Relaxed crystal structures

ZrCuBi (F-43m), relaxed in PBE:
{"group": "F-43m", "cell": {"a": 6.439}, "sites": [["Zr", "4a", 0, 0, 0], ["Bi", "4b", 0.5, 0.5, 0.5], ["Cu", "4c", 0.25, 0.25, 0.25]]}

BiRhTe (P3m1), relaxed in r2SCAN+rVV10:
{"group": "P3m1", "cell": {"a": 3.887, "c": 5.6}, "sites": [["Rh", "1a", 0, 0, 0], ["Bi", "1b", "1/3", "2/3", 0.2865], ["Te", "1c", "2/3", "1/3", 0.7606]]}

Rh3TlBi2 (P6/mmm), relaxed in r2SCAN+rVV10:
{"group": "P6/mmm", "cell": {"a": 5.717, "c": 4.431}, "sites": [["Tl", "1a", 0, 0, 0], ["Bi", "2d", "1/3", "2/3", 0.5], ["Rh", "3f", 0.5, 0, 0]]}

BiRhO (P4/nmm), relaxed in PBE:
{"group": "P4/nmm", "origin": 2, "cell": {"a": 3.902, "c": 6.834}, "sites": [["O", "2a", 0.75, 0.25, 0], ["Rh", "2b", 0.75, 0.25, 0.5], ["Bi", "2c", 0.25, 0.25, 0.1943]]}

PdBi2 (I4/mcm), relaxed in r2SCAN+rVV10:
{"group": "I4/mcm", "cell": {"a": 6.978, "c": 5.937}, "sites": [["Pd", "4a", 0, 0, 0.25], ["Bi", "8h", 0.1675, 0.6675, 0]]}

AuPbBi (I4mm), relaxed in r2SCAN+rVV10:
{"group": "I4mm", "cell": {"a": 3.494, "c": 12.756}, "sites": [["Au", "2a", 0, 0, 0], ["Pb", "2a", 0, 0, 0.3589], ["Bi", "2a", 0, 0, 0.6442]]}

LiRhPd2Bi2 (P-3m1), relaxed in PBE:
{"group": "P-3m1", "cell": {"a": 4.743, "c": 5.814}, "sites": [["Rh", "1a", 0, 0, 0], ["Li", "1b", 0, 0, 0.5], ["Bi", "2d", "1/3", "2/3", 0.2321], ["Pd", "2d", "1/3", "2/3", 0.7425]]}

LiRhPd2Bi2 (P3m1), relaxed in PBE:
{"group": "P3m1", "cell": {"a": 4.733, "c": 5.817}, "sites": [["Pd", "1a", 0, 0, 0], ["Li", "1a", 0, 0, 0.5085], ["Bi", "1b", "1/3", "2/3", 0.2532], ["Bi", "1c", "2/3", "1/3", 0.7267], ["Rh", "1b", "1/3", "2/3", 0.7713], ["Pd", "1c", "2/3", "1/3", 0.2097]]}

PdBi2 (P-3m1), relaxed in r2SCAN+rVV10:
{"group": "P-3m1", "cell": {"a": 3.967, "c": 5.679}, "sites": [["Pd", "1a", 0, 0, 0], ["Bi", "2d", "1/3", "2/3", 0.2752]]}

LiRh2AgBi2 (P-3m1), relaxed in PBE:
{"group": "P-3m1", "cell": {"a": 4.747, "c": 5.801}, "sites": [["Ag", "1a", 0, 0, 0], ["Li", "1b", 0, 0, 0.5], ["Bi", "2d", "1/3", "2/3", 0.2819], ["Rh", "2d", "1/3", "2/3", 0.7913]]}

NaRh2AgBi2 (P-3m1), relaxed in r2SCAN+rVV10:
{"group": "P-3m1", "cell": {"a": 4.531, "c": 7.226}, "sites": [["Ag", "1a", 0, 0, 0], ["Na", "1b", 0, 0, 0.5], ["Bi", "2d", "1/3", "2/3", 0.2426], ["Rh", "2d", "1/3", "2/3", 0.8666]]}
